Relaxed point defects in Hg3Ga2S6 (P21)

Each is one defect in a periodic cell, named by the atoms that it adds and removes. Nearby atoms may have rearranged, and its site needn't be the most stable one. Unless it was free, the lattice is the bulk crystal's, which may come from another functional.

Ga in place of one S atom (Ga13Hg18S35, charge +1), loosely relaxed in r2SCAN:
66
Lattice="-7.9417 -6.4465 0.0016 2.3519 -6.4465 -10.2119 5.5898 -6.4465 10.2102" pbc="T T T"
S -2.764 -10.216 -9.687
S 1.449 -7.29 -7.571
S -2.776 -13.556 -7.156
Hg -2.752 -9.783 -6.849
S -5.026 -10.529 -6.461
Ga -4.761 -12.791 -6.357
Hg -0.396 -12.77 -6.068
S -0.459 -10.226 -6.13
Hg -0.408 -6.27 -6.084
S 2.831 -6.861 -4.152
Hg -5.243 -9.541 -4.124
Ga -0.772 -9.576 -3.943
Hg 2.785 -9.283 -3.76
S -0.525 -7.321 -3.769
S -0.597 -13.754 -3.738
Hg -2.825 -12.883 -3.285
Hg -2.829 -6.707 -3.31
S -2.783 -10.265 -3.11
S 5.066 -10.348 -3.143
S 0.937 -10.579 -2.712
S 0.888 -3.976 -2.557
Hg 5.058 -9.683 -0.668
S -7.04 -7.087 -0.7
Ga 0.872 -16.077 -0.566
S 0.834 -13.773 -0.636
Hg -2.801 -9.684 -0.614
S 0.753 -7.435 -0.585
S -2.858 -13.519 -0.539
S 5.095 -13.366 -0.533
Ga 0.919 -9.716 -0.538
S -2.819 -7.082 -0.498
Ga 0.891 -2.908 -0.475
S -5.058 -10.285 0.422
Ga 7.062 -12.806 0.534
S 2.864 -10.293 0.521
Hg 2.829 -6.499 0.536
Ga -0.929 -12.924 0.568
S -0.814 -10.626 0.648
Hg -4.968 -6.385 0.614
S -0.862 -16.949 0.652
Hg 2.826 -12.871 0.685
Ga -0.963 -6.553 0.763
Ga -0.261 -4.247 1.196
S -0.905 -13.771 2.708
S -0.975 -7.6 2.824
S 2.8 -7.132 3.033
S 2.817 -13.568 3.118
Hg -5.091 -9.773 3.081
Hg 2.862 -9.781 3.322
S 0.508 -4.197 3.427
S 0.585 -10.558 3.753
Ga 0.76 -6.474 3.816
Ga 0.818 -12.812 3.943
Hg -2.773 -12.746 4.105
S -2.902 -10.22 4.124
S 5.136 -10.184 4.163
Hg 0.362 -9.519 6.042
S 0.468 -13.421 6.125
S 0.445 -6.936 6.051
Ga 4.794 -9.552 6.34
Ga -3.234 -9.543 6.277
S 5.02 -7.284 6.463
Hg 2.734 -6.628 6.722
S 2.8 -10.38 7.126
S -1.493 -10.487 7.508
Hg 2.321 -9.346 9.283

Ga in place of one S atom (Ga13Hg18S35, charge +3), loosely relaxed in r2SCAN:
66
Lattice="-7.9417 -6.4465 0.0016 2.3519 -6.4465 -10.2119 5.5898 -6.4465 10.2102" pbc="T T T"
Ga 1.042 -9.619 -7.818
S 1.346 -7.26 -7.55
Hg -3.078 -9.627 -7.417
S -2.855 -13.579 -7.21
S -5.127 -10.608 -6.465
Ga -4.772 -12.824 -6.255
S -0.685 -10.194 -6.284
Hg -0.634 -12.765 -6.063
Hg -0.76 -6.179 -5.992
Hg -5.07 -9.405 -4.27
S 2.826 -6.97 -4.099
Ga -0.769 -9.508 -3.995
Hg 2.885 -9.479 -3.999
S -0.536 -13.743 -3.773
S -0.502 -7.289 -3.774
Hg -2.822 -13.054 -3.305
S -2.761 -10.352 -3.266
Hg -2.761 -6.422 -3.175
S 5.157 -10.352 -3.138
S 0.924 -10.595 -2.851
S 0.976 -4.081 -2.736
Ga 1.308 -2.919 -0.89
Hg -2.873 -9.875 -0.81
Ga 0.957 -9.808 -0.683
Hg 5.078 -9.669 -0.677
S 0.781 -7.47 -0.677
S -7.072 -7.194 -0.69
Ga 0.903 -16.102 -0.622
S 0.794 -13.797 -0.646
S 5.124 -13.622 -0.576
S -2.851 -13.502 -0.541
S -2.912 -7.195 -0.478
Hg -2.114 -3.393 -0.077
S 2.948 -16.643 0.319
Hg 2.919 -12.883 0.429
Ga 6.956 -12.821 0.447
S -5.122 -10.345 0.431
S 2.861 -10.301 0.471
S -0.832 -16.997 0.614
Ga -0.921 -12.918 0.595
S -0.82 -10.581 0.563
Ga -1.008 -7.289 0.636
Hg 2.859 -6.613 0.566
Hg -5.092 -6.229 0.631
S -0.897 -13.742 2.729
S -1.002 -7.371 2.832
S 2.764 -13.517 2.962
S 2.787 -7.025 3.046
Hg -5.083 -9.768 3.092
Hg 2.784 -9.684 3.282
S 0.498 -4.063 3.652
Ga 0.823 -12.749 3.934
S 0.561 -10.495 3.857
Ga 0.79 -6.405 3.895
S -2.872 -10.198 4.041
Hg -2.73 -12.719 4.175
S 5.044 -10.153 4.156
S 0.567 -13.374 6.13
S 0.495 -6.947 6.081
Ga -3.159 -9.553 6.22
Hg 0.574 -9.538 6.236
Ga 4.752 -9.559 6.357
S 5.057 -7.312 6.457
Hg 2.772 -6.62 6.898
S -1.451 -10.51 7.468
S 2.917 -10.282 7.556

Ga in place of one S atom (Ga13Hg18S35, charge +5), loosely relaxed in r2SCAN:
66
Lattice="-7.9417 -6.4465 0.0016 2.3519 -6.4465 -10.2119 5.5898 -6.4465 10.2102" pbc="T T T"
S -2.696 -10.22 -9.802
S 1.374 -7.307 -7.493
Hg -2.774 -9.836 -7.175
S -2.868 -13.581 -7.064
S -5.09 -10.587 -6.517
Hg -0.567 -6.12 -6.436
Ga -4.858 -12.815 -6.263
S -0.533 -10.222 -6.179
Hg -0.461 -12.763 -6.117
Hg -4.791 -9.213 -4.569
Hg 3.431 -9.696 -4.352
Ga -0.972 -9.64 -4.064
S -0.843 -7.281 -3.994
S 2.947 -7.062 -3.988
S -0.536 -13.75 -3.811
S -2.881 -10.321 -3.053
Hg -2.619 -12.891 -2.915
S 5.269 -10.356 -2.888
Hg -3.012 -6.356 -2.897
S 0.999 -9.972 -2.765
Ga 1.051 -7.62 -2.841
S 0.789 -13.751 -0.675
Hg -2.688 -9.523 -0.656
Hg -2.838 -2.919 -0.713
Ga 0.904 -16.065 -0.606
S 5.057 -13.334 -0.515
S -7.14 -7.34 -0.549
S 0.901 -7.33 -0.532
S -2.863 -13.51 -0.414
Ga 0.896 -9.74 -0.436
Hg 5.095 -9.648 -0.415
S -2.904 -7.002 -0.427
Ga 0.898 -2.974 0.21
S 2.838 -10.361 0.505
S -5.03 -10.259 0.461
Ga -0.889 -12.914 0.636
Ga 6.983 -12.804 0.599
Ga -0.973 -6.369 0.606
S -0.966 -4.085 0.602
S -0.77 -16.966 0.691
Hg 2.798 -13.014 0.661
S -0.857 -10.577 0.699
Hg -5.191 -6.268 0.777
Hg 3.055 -6.323 0.879
S -0.905 -7.319 2.66
S -0.871 -13.744 2.764
S 2.74 -13.571 3.126
Hg 2.71 -9.707 3.077
Hg -5.047 -9.824 3.207
S 2.796 -7.06 3.197
S 0.518 -4.032 3.617
S 0.507 -10.451 3.796
S 5.071 -10.081 3.921
Ga 0.758 -6.297 3.899
Ga 0.802 -12.674 3.978
S -2.822 -10.149 4.124
Hg -2.667 -12.637 4.173
Ga 4.303 -9.337 5.844
Hg 0.301 -9.345 6.065
S 0.437 -6.82 6.111
S 0.439 -13.347 6.175
Ga -3.132 -9.561 6.312
S 5.023 -7.352 6.467
Hg 2.738 -6.551 6.865
S 2.733 -10.249 7.107
S -1.418 -10.537 7.51

Ga in place of one S atom (Ga13Hg18S35, charge -1), loosely relaxed in r2SCAN:
66
Lattice="-7.9417 -6.4465 0.0016 2.3519 -6.4465 -10.2119 5.5898 -6.4465 10.2102" pbc="T T T"
S 1.432 -7.224 -7.57
S -2.815 -13.548 -7.173
Hg -2.854 -9.73 -7.089
S -5.079 -10.505 -6.401
Ga -4.785 -12.745 -6.341
Hg -0.424 -12.736 -6.125
S -0.592 -10.215 -6.129
Hg -0.457 -6.285 -6.085
Hg 2.717 -9.469 -4.195
S 2.809 -6.966 -4.176
Hg -5.205 -9.465 -4.067
Ga -0.878 -9.574 -3.961
S -0.596 -13.752 -3.785
S -0.6 -7.334 -3.79
Hg -2.858 -12.98 -3.317
S 5.083 -10.305 -3.21
Hg -2.783 -6.318 -3.173
S -2.825 -10.335 -3.077
S 0.902 -10.56 -2.797
S 0.925 -3.986 -2.567
Hg 5.045 -9.67 -0.751
S 0.82 -13.756 -0.657
S -7.059 -7.167 -0.675
Ga 0.845 -16.064 -0.604
S 5.108 -13.469 -0.553
Ga 0.977 -9.716 -0.63
Hg -2.701 -9.61 -0.63
S 0.781 -7.445 -0.619
S -2.845 -13.505 -0.543
S -2.79 -7.065 -0.459
Ga 0.971 -3.038 -0.403
S -4.9 -10.262 0.44
S 2.746 -16.678 0.465
Ga 7.028 -12.788 0.494
S 2.887 -10.286 0.479
Hg 2.805 -6.397 0.461
Hg -2.612 -3.101 0.534
S -0.896 -16.93 0.606
Ga -0.917 -12.897 0.554
Hg 2.899 -12.88 0.554
S -0.729 -10.607 0.616
Hg -5.002 -6.348 0.57
Ga -0.884 -6.536 0.779
Ga -0.469 -4.197 1.131
S -0.911 -13.725 2.699
S -0.957 -7.586 2.853
S 2.796 -13.521 3.032
S 2.779 -7.111 2.977
Hg -5.125 -9.772 3.063
Hg 2.834 -9.75 3.308
S 0.465 -4.179 3.461
S 0.573 -10.522 3.833
Ga 0.822 -12.776 3.93
Ga 0.775 -6.471 3.868
Hg -2.841 -12.786 4.125
S -2.912 -10.243 4.07
S 5.074 -10.194 4.221
S 0.555 -13.389 6.106
S 0.505 -6.968 6.075
Hg 0.654 -9.588 6.235
Ga -3.18 -9.55 6.222
Ga 4.733 -9.581 6.42
S 5.029 -7.31 6.446
Hg 2.759 -6.581 6.951
S -1.474 -10.475 7.477
S 2.835 -10.242 7.485

Ga in place of one S atom (Ga13Hg18S35, charge -3), relaxed in r2SCAN:
66
Lattice="-7.9417 -6.4465 0.0016 2.3519 -6.4465 -10.2119 5.5898 -6.4465 10.2102" pbc="T T T"
S 1.459 -7.257 -7.508
Hg -2.504 -9.743 -7.38
S -2.831 -13.6 -7.144
S -4.876 -10.539 -6.353
Ga -4.748 -12.765 -6.236
Hg -0.594 -12.667 -6.172
Hg -0.39 -6.265 -6.043
S -0.418 -10.183 -5.924
Hg -5.038 -9.406 -4.178
Hg 2.76 -9.52 -4.095
S 2.817 -6.983 -4.062
S -0.593 -13.748 -3.815
Ga -0.808 -9.569 -3.824
S -0.558 -7.308 -3.74
Hg -2.843 -12.99 -3.246
S 5.116 -10.302 -3.082
Hg -2.783 -6.439 -3.101
S -2.788 -10.336 -2.995
S 0.991 -4.076 -2.778
S 0.921 -10.529 -2.607
S 0.706 -13.628 -0.689
S -7.309 -7.481 -0.704
Ga 0.871 -16.009 -0.647
Hg 5.01 -9.702 -0.566
Hg -2.812 -9.55 -0.58
S 0.883 -7.395 -0.603
Hg -2.878 -3.528 -0.649
Ga 0.911 -3.276 -0.629
S -2.866 -13.501 -0.463
S 5.042 -13.452 -0.485
Ga 0.94 -9.689 -0.483
S -2.795 -7.052 -0.459
Ga 2.89 -16.51 0.419
Ga 6.979 -12.858 0.544
S -5.065 -10.265 0.471
Hg -5.387 -6.073 0.466
S -0.868 -16.986 0.588
Hg 2.798 -13.067 0.65
Ga -0.947 -12.814 0.602
S 2.832 -10.332 0.58
Ga -0.857 -6.49 0.579
Hg 2.859 -6.374 0.649
S -0.679 -4.223 0.641
S -0.84 -10.516 0.715
S -0.889 -13.677 2.734
S -0.94 -7.301 2.739
S 2.773 -7.11 3.085
S 2.8 -13.374 3.178
Hg -5.206 -9.701 3.235
Hg 2.877 -9.851 3.364
S 0.555 -10.43 3.811
S 0.529 -4.112 3.809
Ga 0.796 -6.358 3.949
Ga 0.81 -12.683 3.99
S -2.898 -10.159 4.025
S 5.221 -10.143 3.983
Hg -2.842 -12.677 4.1
S 0.538 -6.944 6.14
S 0.528 -13.336 6.17
Ga -3.232 -9.537 6.203
Hg 0.408 -9.478 6.184
Ga 4.908 -9.532 6.176
S 5.051 -7.273 6.377
S 2.92 -10.27 6.937
Hg 2.803 -6.561 7.133
S -1.554 -10.495 7.419

Ga in place of one S atom (Ga13Hg18S35, charge +2, atomic moments summing to 0.7 μB), relaxed in r2SCAN:
66
Lattice="-7.9417 -6.4465 0.0016 2.3519 -6.4465 -10.2119 5.5898 -6.4465 10.2102" pbc="T T T"
Ga 1.008 -9.66 -7.74
S 1.378 -7.256 -7.554
Hg -3.052 -9.637 -7.466
S -2.854 -13.569 -7.236
S -5.086 -10.599 -6.459
Ga -4.763 -12.816 -6.252
S -0.728 -10.204 -6.19
Hg -0.669 -12.778 -6.049
Hg -0.688 -6.219 -6.03
Hg -5.092 -9.401 -4.23
S 2.837 -6.972 -4.096
Hg 2.885 -9.479 -3.997
Ga -0.801 -9.502 -3.933
S -0.552 -13.753 -3.759
S -0.506 -7.28 -3.771
Hg -2.825 -13.008 -3.26
S -2.783 -10.325 -3.177
Hg -2.763 -6.392 -3.229
S 5.156 -10.37 -3.118
S 0.917 -10.579 -2.82
S 1.001 -4.072 -2.818
Ga 0.879 -3.062 -0.783
Hg -2.979 -9.828 -0.711
Ga 0.942 -9.799 -0.657
Hg 5.081 -9.669 -0.667
S 0.79 -7.463 -0.657
S -7.053 -7.202 -0.715
Ga 0.935 -16.101 -0.614
S 0.801 -13.791 -0.642
S 5.163 -13.68 -0.549
S -2.866 -13.507 -0.524
S -2.897 -7.149 -0.477
Hg -1.732 -3.421 -0.158
S 2.998 -16.615 0.285
Hg 2.957 -12.908 0.418
Ga 7.016 -12.817 0.41
S -5.243 -10.333 0.41
S 2.856 -10.319 0.47
S -0.818 -16.988 0.608
Ga -0.923 -12.91 0.583
S -0.847 -10.582 0.562
Ga -1 -7.209 0.637
Hg 2.853 -6.529 0.595
Hg -5.123 -6.203 0.589
S -0.906 -13.737 2.716
S -0.998 -7.311 2.834
S 2.772 -13.513 2.957
Hg -5.074 -9.763 2.995
S 2.781 -7.052 3.056
Hg 2.787 -9.736 3.274
S 0.526 -4.064 3.716
S 0.544 -10.49 3.82
Ga 0.822 -12.745 3.907
Ga 0.809 -6.392 3.932
S -2.894 -10.194 4.044
S 5.063 -10.176 4.073
Hg -2.753 -12.712 4.163
S 0.569 -13.357 6.098
S 0.498 -6.966 6.104
Ga -3.17 -9.561 6.228
Hg 0.603 -9.567 6.221
Ga 4.782 -9.59 6.279
S 5.055 -7.333 6.424
Hg 2.776 -6.656 6.962
S -1.449 -10.501 7.465
S 2.929 -10.279 7.464

Ga in place of one S atom (Ga13Hg18S35, charge -2, atomic moments summing to 0.6 μB), loosely relaxed in r2SCAN:
66
Lattice="-7.9417 -6.4465 0.0016 2.3519 -6.4465 -10.2119 5.5898 -6.4465 10.2102" pbc="T T T"
S 1.422 -7.237 -7.538
Hg -2.671 -9.91 -7.263
S -2.852 -13.726 -6.937
S -4.978 -10.566 -6.392
Ga -4.814 -12.811 -6.212
Hg -0.505 -12.712 -6.136
Hg -0.503 -6.305 -6.114
S -0.476 -10.197 -6.022
Hg -5.073 -9.422 -4.164
Hg 2.732 -9.504 -4.108
S 2.758 -6.964 -4.027
Ga -0.857 -9.559 -3.887
S -0.603 -13.749 -3.797
S -0.6 -7.308 -3.783
Hg -2.874 -13.012 -3.292
S 5.113 -10.3 -3.14
Hg -2.794 -6.379 -3.1
S -2.813 -10.33 -3.022
S 0.877 -10.512 -2.656
S 0.973 -4.028 -2.745
Ga 0.841 -15.983 -0.671
S 0.734 -13.626 -0.716
Hg 5.04 -9.659 -0.664
S 5.128 -13.406 -0.555
Hg -2.801 -9.498 -0.606
S 0.864 -7.358 -0.641
S -7.122 -7.341 -0.628
Ga 0.98 -3.162 -0.623
S -2.869 -13.477 -0.504
Ga 0.92 -9.656 -0.532
S -2.846 -6.976 -0.449
Hg -2.775 -3.293 -0.186
Ga 2.843 -16.628 0.364
Hg 2.867 -12.942 0.52
Ga 7.038 -12.799 0.522
S 2.845 -10.283 0.515
S -5.021 -10.232 0.467
Ga -0.87 -6.443 0.544
S -0.88 -16.931 0.59
Ga -0.945 -12.805 0.559
Hg 2.858 -6.356 0.603
S -0.832 -10.507 0.681
S -0.566 -4.176 0.683
Hg -5.249 -6.141 0.936
S -0.879 -13.701 2.681
S -0.931 -7.301 2.693
S 2.802 -13.537 3.014
S 2.78 -7.076 3.064
Hg -5.186 -9.91 3.274
Hg 2.864 -9.755 3.272
S 0.593 -10.499 3.783
S 0.496 -4.135 3.816
Ga 0.865 -12.751 3.906
S -2.865 -10.19 4.004
Ga 0.781 -6.392 3.955
Hg -2.749 -12.729 4.129
S 5.142 -10.181 4.075
S 0.556 -13.358 6.088
S 0.495 -7.015 6.125
Hg 0.522 -9.594 6.184
Ga -3.208 -9.541 6.175
Ga 4.805 -9.557 6.254
S 5.041 -7.294 6.412
Hg 2.766 -6.556 6.99
S 2.873 -10.233 7.222
S -1.542 -10.483 7.416

Ga in place of one Hg atom (Ga13Hg17S36, charge +1), relaxed in r2SCAN:
66
Lattice="-7.9417 -6.4465 0.0016 2.3519 -6.4465 -10.2119 5.5898 -6.4465 10.2102" pbc="T T T"
S -2.724 -10.255 -9.734
S 1.555 -7.293 -7.496
S -2.654 -13.534 -7.165
Hg -2.747 -9.64 -7.043
S -4.969 -10.526 -6.442
Ga -4.669 -12.754 -6.253
Ga -0.709 -12.797 -6.146
S -0.57 -10.501 -6.064
Hg -0.317 -6.255 -6.095
Hg -5.179 -9.493 -4.143
Hg 2.789 -9.455 -4.103
S 2.915 -6.942 -4.102
S -0.579 -13.668 -4.037
Ga -0.808 -9.668 -3.899
S -0.518 -7.409 -3.832
Hg -2.772 -6.611 -3.388
Hg -2.792 -12.904 -3.1
S 5.182 -10.273 -3.125
S -2.811 -10.293 -3.024
S 0.949 -10.529 -2.674
S 0.925 -4.082 -2.692
S 0.798 -13.781 -0.678
Hg -2.82 -3.174 -0.652
Ga 0.913 -16.089 -0.586
Hg 5.095 -9.731 -0.641
S -7.105 -7.357 -0.629
S -2.859 -7.056 -0.551
Ga 0.929 -3.229 -0.557
S -2.862 -13.538 -0.5
S 5.114 -13.488 -0.502
Hg -2.856 -9.652 -0.548
Ga 0.91 -9.662 -0.54
S 0.745 -7.354 -0.512
S -5.091 -10.287 0.539
S 2.863 -10.273 0.509
Hg -5.066 -6.388 0.507
S -0.804 -17.015 0.631
Ga -0.919 -12.885 0.558
Hg 2.846 -12.87 0.559
Ga 7.054 -12.881 0.576
Ga -1.016 -6.404 0.619
Hg 2.839 -6.425 0.629
S -0.822 -10.583 0.654
S -0.829 -4.106 0.651
S -0.907 -13.757 2.682
S -1.192 -7.139 2.851
S 2.839 -13.507 3.052
S 2.674 -7.096 3.101
Hg 2.855 -9.787 3.304
Hg -5.102 -9.944 3.368
S 0.574 -10.529 3.746
S 0.529 -4.042 3.772
Ga 0.816 -12.791 3.903
Ga 0.712 -6.303 4.004
Hg -2.798 -12.79 4.125
S -2.797 -10.219 4.053
S 5.134 -10.174 4.114
S 0.503 -13.4 6.089
Hg 0.507 -9.494 6.063
Ga -3.131 -9.538 6.215
S 0.464 -6.946 6.178
Ga 4.788 -9.568 6.302
S 5.033 -7.307 6.457
Hg 2.769 -6.531 6.902
S 2.811 -10.365 7.128
S -1.434 -10.452 7.476

Ga in place of one Hg atom (Ga13Hg17S36, charge -1), relaxed in r2SCAN:
66
Lattice="-7.9417 -6.4465 0.0016 2.3519 -6.4465 -10.2119 5.5898 -6.4465 10.2102" pbc="T T T"
S -2.726 -10.305 -9.666
S 1.205 -7.31 -7.567
S -2.995 -13.48 -7.09
Hg -2.71 -10.232 -6.608
S -5.081 -10.511 -6.473
Ga 2.896 -6.369 -6.365
Hg -0.695 -6.298 -6.071
S -0.428 -10.355 -6.002
Hg 2.733 -9.573 -4.156
S 2.674 -6.987 -4.155
Hg -5.148 -9.473 -4.122
Ga -0.823 -9.62 -3.895
S -0.612 -7.354 -3.751
Hg -2.95 -13.156 -3.595
S -0.657 -13.737 -3.53
Hg -2.861 -6.565 -3.18
S -2.834 -10.381 -3.086
S 5.1 -10.345 -3.046
S 0.919 -10.558 -2.662
S 0.915 -4.047 -2.703
S 0.954 -7.351 -0.801
Hg -2.851 -9.727 -0.65
S 0.864 -13.813 -0.577
S 5.056 -13.529 -0.582
Ga 0.96 -9.654 -0.556
Hg 5.102 -9.581 -0.596
S -7.117 -7.349 -0.598
Hg -2.888 -3.259 -0.606
Ga 0.936 -3.205 -0.564
Ga 0.957 -16.124 -0.546
S -2.825 -13.474 -0.515
S -2.799 -7.103 -0.472
Ga 6.965 -12.906 0.523
S -5.081 -10.279 0.521
S 2.88 -10.311 0.524
Ga -0.771 -6.475 0.474
S -0.817 -17.048 0.599
Ga -0.903 -12.885 0.572
S -0.798 -10.569 0.627
Hg 2.889 -6.475 0.607
S -0.802 -4.164 0.581
Hg 2.903 -12.933 0.695
Hg -5.049 -6.447 0.65
S -0.532 -7.452 2.477
S -0.909 -13.7 2.724
S 2.75 -13.724 3.086
S 2.961 -7.024 3.089
Hg 2.855 -9.663 3.226
Hg -5.099 -9.655 3.285
S 0.595 -4.08 3.723
S 0.624 -10.552 3.754
Ga 0.894 -6.334 3.809
Ga 0.863 -12.802 3.929
Ga -2.759 -6.75 4.042
S 5.106 -10.211 4.126
Hg -2.704 -12.586 4.172
S -2.831 -10.042 4.192
Hg 0.422 -9.498 6.046
S 0.448 -6.958 5.981
S 0.47 -13.388 6.115
Ga 4.769 -9.545 6.284
Ga -3.198 -9.518 6.408
S 4.998 -7.288 6.461
Hg 2.705 -6.563 6.876
S 2.784 -10.316 7.127
S -1.423 -10.509 7.522
